Relaxed surfaces of ErBiO3 (Ibca)

Miller indices refer to the conventional cell with roughly a = 10.9 Å, b = 10.9 Å, c = 10.9 Å. A slab's termination, or an adsorbate's site, needn't be the most stable one. Unless it was free, the lattice is the bulk crystal's, which may come from another functional.

A (111) slab (32 Bi, 32 Er and 96 O atoms), relaxed in r2SCAN:
160
Lattice="15.1742 0 0 7.5905 13.2892 0 0 0 26.9168" pbc="T T F"
O 20.919 12.794 7.719
O 15.008 2.413 7.806
O 9.406 12.738 7.877
O 11.457 2.583 8.219
O 7.371 9.103 8.276
O 13.085 5.585 8.368
O 9.559 5.712 8.42
O 3.992 2.238 8.515
Bi 9.288 10.641 8.498
O 13.075 12.837 8.522
Er 15.088 0.364 8.566
Bi 16.982 3.347 8.608
Bi 9.435 3.442 8.58
Bi 5.471 3.742 8.647
O 19.247 8.996 8.592
O 7.21 2.437 8.691
O 5.835 6.328 8.69
Er 11.725 0.413 8.756
Er 7.832 7.102 8.828
Bi 20.926 10.459 8.754
Bi 13.405 3.46 8.909
Bi 17.355 10.025 8.902
Bi 13.238 10.731 8.984
Er 3.489 0.25 9.07
Er 7.414 0.344 9.109
Er 11.393 6.788 9.089
Er 18.99 6.907 9.068
O 16.761 7.666 9.137
Er 14.807 6.659 9.246
O 13.172 8.155 9.323
O 15.356 11.412 9.328
O 9.574 0.976 9.589
O 18.743 11.719 9.553
O 3.368 4.796 9.665
O 9.771 8.272 9.73
O 11.01 11.237 9.726
O 1.616 1.583 9.844
O 15.567 4.587 9.807
O 7.822 11.528 9.781
O 13.369 1.06 9.967
O 9.421 3.798 10.716
O 5.769 3.76 10.809
O 7.629 6.767 10.952
O 20.777 10.086 11.036
O 17.193 10 11.072
O 7.223 0.217 11.224
O 11.524 6.455 11.215
O 19.027 7.143 11.218
O 13.376 10.7 11.157
O 4.062 0.312 11.256
O 14.721 6.732 11.409
O 13.104 3.874 11.466
Er 15.48 11.44 11.614
Bi 9.225 1.421 11.705
Bi 13.003 8.267 11.71
Er 19.024 11.308 11.73
Er 3.994 4.903 11.769
Bi 16.942 7.69 11.804
Bi 9.527 7.805 11.829
Er 7.57 4.715 11.882
Er 11.334 11.495 11.89
Er 15.114 4.599 11.984
Bi 5.963 8.02 12.011
Er 7.355 11.289 11.96
Bi 2.102 1.336 12.126
Bi 13.284 1.654 12.099
Bi 5.609 1.818 12.229
Er 11.095 4.449 12.159
O 9.27 12.4 12.266
O 20.75 12.541 12.375
O 17.316 12.634 12.364
O 15.381 2.487 12.617
O 17.15 5.487 12.626
O 7.866 9.222 12.622
O 11.079 9.376 12.593
O 11.078 2.233 12.783
O 5.768 5.681 12.922
O 3.854 3.078 12.987
O 9.27 5.472 13.009
O 7.433 2.946 13.185
O 15.319 10.932 13.732
O 13.481 8.406 13.907
O 18.897 10.8 13.929
O 16.983 8.196 13.995
O 11.673 11.644 14.134
O 11.672 4.502 14.324
O 14.885 4.656 14.295
O 5.601 8.391 14.29
O 7.371 11.391 14.3
O 2.001 1.337 14.542
O 5.435 1.244 14.552
O 13.481 1.478 14.65
Bi 17.142 12.06 14.688
Er 11.657 9.429 14.757
Bi 9.467 12.224 14.817
Bi 20.65 12.542 14.791
Bi 16.788 5.857 14.906
Er 7.637 9.279 14.933
Er 11.418 2.383 15.027
Er 15.396 2.589 14.957
Er 15.181 9.163 15.035
Bi 13.224 6.072 15.088
Bi 5.809 6.188 15.113
Er 18.757 8.975 15.148
Er 3.727 2.569 15.186
Bi 9.748 5.61 15.207
Bi 13.526 12.456 15.212
Er 7.271 2.437 15.302
O 8.03 7.146 15.507
O 9.648 10.004 15.451
O 11.099 0.276 15.661
O 7.938 0.371 15.693
O 18.899 6.735 15.699
O 11.227 7.423 15.702
O 9.375 3.178 15.76
O 5.558 3.878 15.845
O 17.148 3.792 15.881
O 15.122 7.111 15.964
O 16.982 10.117 16.108
O 13.33 10.08 16.2
O 9.382 12.818 16.95
O 14.93 2.35 17.136
O 7.184 9.291 17.11
O 21.135 12.295 17.073
O 11.742 2.641 17.191
O 12.98 5.606 17.187
O 19.383 9.082 17.252
O 13.177 12.902 17.327
O 4.008 2.159 17.363
O 7.395 2.465 17.589
O 9.579 5.723 17.594
Er 7.944 7.219 17.671
Er 7.746 0.244 17.807
Er 11.672 0.338 17.846
O 5.99 6.211 17.78
Er 18.935 6.971 17.849
Er 11.358 7.09 17.828
Bi 9.514 3.147 17.933
Bi 5.396 3.853 18.015
Bi 9.346 10.418 18.008
Er 14.919 6.776 18.088
Er 3.436 0.176 18.161
Bi 17 3.418 18.163
O 16.916 7.55 18.227
O 15.541 11.441 18.226
O 3.505 4.882 18.325
Bi 17.281 10.135 18.27
Bi 13.317 10.436 18.337
Bi 20.944 10.531 18.309
Er 15.247 0.224 18.351
O 9.676 1.041 18.395
Bi 13.463 3.237 18.419
O 18.759 11.64 18.401
O 13.192 8.166 18.496
O 9.667 8.293 18.548
O 15.381 4.775 18.641
O 11.295 11.295 18.698
O 13.346 1.14 19.039
O 7.743 11.465 19.111
O 1.832 1.083 19.198

A (110) slab (16 Bi, 16 Er and 48 O atoms), relaxed in r2SCAN with the first 33 atoms held:
80
Lattice="9.3447 0 0 -2.9754 8.8584 0 0 0 29.1118" pbc="T T F"
O -0.367 2.429 11.695
Er -1.482 4.425 11.748
Er 1.702 8.854 11.748
O 6.747 6.422 11.8
Er 1.816 2.054 12.017
O 4.146 2.164 12.02
O 6.925 0.011 12.062
O 6.795 3.407 13.445
Bi -1.234 7.607 13.404
O 4.26 5.821 13.47
Bi 8.024 1.399 13.645
O -0.454 5.316 13.563
Bi 1.863 5.828 13.645
O 2.116 3.468 13.726
O 0.973 0.874 13.844
O 1.094 8.097 13.819
Bi 4.536 3.458 13.885
O 4.082 8.774 15.227
Er 7.645 4.581 15.272
O 7.008 6.825 15.269
O 3.847 1.788 15.489
Er 1.599 2.21 15.541
Er 4.784 6.639 15.541
O -0.648 2.631 15.594
O 2.559 6.452 15.814
Er 1.922 8.696 15.81
O 5.485 4.504 15.856
Bi 8.007 0.962 17.198
O 2.225 3.546 17.239
O -0.871 5.18 17.264
O 1.082 0.951 17.357
Bi 4.52 3.021 17.438
Bi -1.641 7.45 17.438
O 3.899 2.346 7.734
O 0.962 4.337 7.668
O 2.752 7.323 7.824
Er 4.378 0.23 7.909
O 6.853 5.946 7.884
Er 1.666 2.322 8.133
Er 4.845 6.685 8.153
O 2.306 0.099 8.263
O -0.516 2.107 8.339
Er -1.139 4.304 8.324
Bi 1.854 5.549 9.354
O 5.177 0.788 9.741
O 4.222 5.462 9.724
Bi -1.603 7.465 9.714
O 5.519 7.988 9.653
Bi 4.532 3.031 9.825
Bi 7.721 1.362 10.049
O 6.879 3.494 9.956
O -0.356 5.363 10.033
O 2.163 3.131 10.052
O -0.591 8.838 11.37
O 2.232 6.683 11.473
Er 4.554 6.829 11.532
O 0.646 7.935 17.442
O 5.736 1.008 17.55
Bi 1.432 5.685 17.623
O 5.243 7.44 17.587
Er 1.469 2.311 19.075
O 5.649 4.266 19.124
O 8.482 2.23 19.207
Er 4.638 0.08 19.33
O 3.629 2.05 19.325
Er -1.445 4.404 19.446
O 2.702 6.835 19.352
Er 4.954 6.487 19.598
O -2.026 6.567 19.653
O 0.865 4.456 19.829
O 1.261 0.877 20.645
O 6.059 1.099 20.609
O 0.459 7.677 20.674
O 5.392 8.116 20.865
Bi 5.094 3.264 21.031
O 3.944 5.208 21.107
Bi 1.87 5.878 21.11
Bi 8.062 1.343 21.182
O 7.14 3.781 21.348
Bi -1.595 7.821 21.352

A (011) slab (16 Bi, 16 Er and 48 O atoms), relaxed in r2SCAN with the first 33 atoms held:
80
Lattice="9.3447 0 0 -3.1819 8.7863 0 0 0 29.3124" pbc="T T F"
Er 4.243 3.114 11.72
Er -2.02 7.507 11.72
O 1.913 3.166 11.817
O 6.427 3.581 11.882
O -0.774 5.66 11.948
Bi 7.381 1.378 11.975
O -0.969 8.768 13.242
Bi 4.215 6.875 13.39
O 1.795 6.733 13.461
Er 4.46 0.149 13.632
O -0.736 2.562 13.609
Er 7.542 4.542 13.632
O 6.475 6.521 13.656
O 3.943 2.351 13.804
Bi 1.524 2.209 13.875
O 6.708 0.316 14.023
O 6.513 3.423 15.317
Bi -1.642 7.706 15.289
O -0.688 5.503 15.383
O 3.826 5.917 15.448
Er 7.759 1.577 15.545
Er 1.496 5.97 15.545
O 0.653 8.143 15.642
O 1.8 3.758 15.707
O 0.574 1.035 15.772
Bi 4.196 3.611 15.8
O 6.931 0.159 17.066
Bi 7.294 4.716 17.215
O 6.604 7.039 17.286
O 3.5 2.053 17.433
Er 1.276 2.382 17.457
O -0.949 2.712 17.481
Er 4.357 6.776 17.457
O 0.659 1.529 7.774
Bi 4.617 3.243 7.754
O 0.335 7.48 7.911
Er 1.73 5.916 8.135
Bi -2.144 8.148 8.13
O 5.641 1.052 8.153
Er 7.79 1.515 8.18
O 6.624 3.581 8.246
O 3.84 5.242 8.198
O 5.014 8.229 8.424
O 0.818 4.477 9.314
Bi 4.317 0.101 9.476
O 3.639 2.66 9.562
Er 1.347 2.35 9.721
O 6.716 6.375 9.832
Er 4.553 6.652 9.821
O 2.339 7.01 9.86
O 1.669 0.146 10.031
O 8.505 2.122 10.074
Bi 7.715 4.446 10.07
Bi 1.558 5.45 11.545
O 5.108 0.973 11.647
O 3.907 5.308 11.63
O 5.17 8.012 11.555
Bi 4.693 0.033 17.597
O 2.127 6.547 17.584
O 4.951 4.599 17.828
O 0.77 1.053 19.243
Bi 7.78 1.243 19.166
O -1.218 5.502 19.2
O 1.908 3.62 19.315
Er -2.085 7.617 19.362
Er 4.154 3.241 19.461
O 4.946 7.419 19.539
O 5.434 1.45 19.565
O 0.099 8.059 19.582
Bi 1.173 5.931 19.844
O 7.998 2.648 20.733
O 5.213 4.646 20.84
Er 4.419 0.308 20.998
Bi 1.107 2.594 21.062
Er 7.57 4.725 21.075
O 2.421 7.26 21.133
O 3.273 2.091 21.211
O -2.384 6.854 21.387
O 0.376 4.723 21.536
Bi 4.766 6.612 21.473

A (001) slab (16 Bi, 16 Er and 48 O atoms), relaxed in r2SCAN:
80
Lattice="10.7322 0 0 0 10.7274 0 0 0 26.1905" pbc="T T F"
Bi 7.837 5.765 7.755
Bi 2.895 10.326 7.755
Bi 0 8.046 7.949
Bi 5.366 2.682 8.231
O 3.593 1.238 8.834
O 7.139 4.126 8.834
O 9.459 6.341 8.914
O 1.273 9.75 8.914
O 6.664 6.874 8.989
O 1.388 6.958 9.004
O 9.344 9.133 9.004
O 4.068 9.217 8.989
O 9.512 1.581 9.175
O 1.22 3.782 9.175
O 6.369 1.485 9.547
O 4.363 3.879 9.547
Er 10.334 0.074 10.24
Er 0.399 5.29 10.24
Er 8.192 2.633 10.31
Er 2.54 2.731 10.31
Er 5.749 5.372 10.427
Er 2.741 7.954 10.39
Er 7.991 8.137 10.39
Er 4.984 10.719 10.427
O 4.119 6.54 11.182
O 6.613 9.551 11.182
O 1.33 1.033 11.334
O 9.403 4.33 11.334
O 1.204 7.024 11.737
O 9.529 9.067 11.737
O 4.232 1.582 11.754
O 6.5 3.782 11.754
O 7.066 6.675 11.79
O 3.666 9.416 11.79
O 9.09 1.295 11.878
O 1.643 4.068 11.878
Bi 0 2.682 12.808
Bi 5.366 8.046 12.83
Bi 2.637 0.315 13.048
Bi 8.095 5.049 13.048
Bi 2.637 5.679 13.142
Bi 8.095 10.412 13.142
Bi 5.366 2.682 13.361
Bi 0 8.046 13.382
O 9.09 6.659 14.313
O 1.643 9.432 14.313
O 7.066 1.311 14.401
O 3.666 4.052 14.401
O 4.232 6.946 14.437
O 6.5 9.145 14.437
O 1.204 1.661 14.454
O 9.529 3.703 14.454
O 1.33 6.397 14.856
O 9.403 9.694 14.856
O 4.119 1.177 15.008
O 6.613 4.187 15.008
Er 5.749 0.008 15.764
Er 2.741 2.59 15.8
Er 7.991 2.774 15.8
Er 4.984 5.355 15.764
Er 8.192 7.997 15.881
Er 2.54 8.094 15.881
Er 10.334 5.438 15.951
Er 0.399 10.653 15.951
O 6.369 6.848 16.644
O 4.363 9.243 16.644
O 9.512 6.945 17.015
O 1.22 9.146 17.015
O 6.664 1.51 17.202
O 1.388 1.594 17.186
O 9.344 3.77 17.186
O 4.068 3.854 17.202
O 9.459 0.978 17.276
O 1.273 4.386 17.276
O 3.593 6.601 17.357
O 7.139 9.49 17.357
Bi 5.366 8.046 17.96
Bi 0 2.682 18.241
Bi 7.837 0.401 18.436
Bi 2.895 4.962 18.436
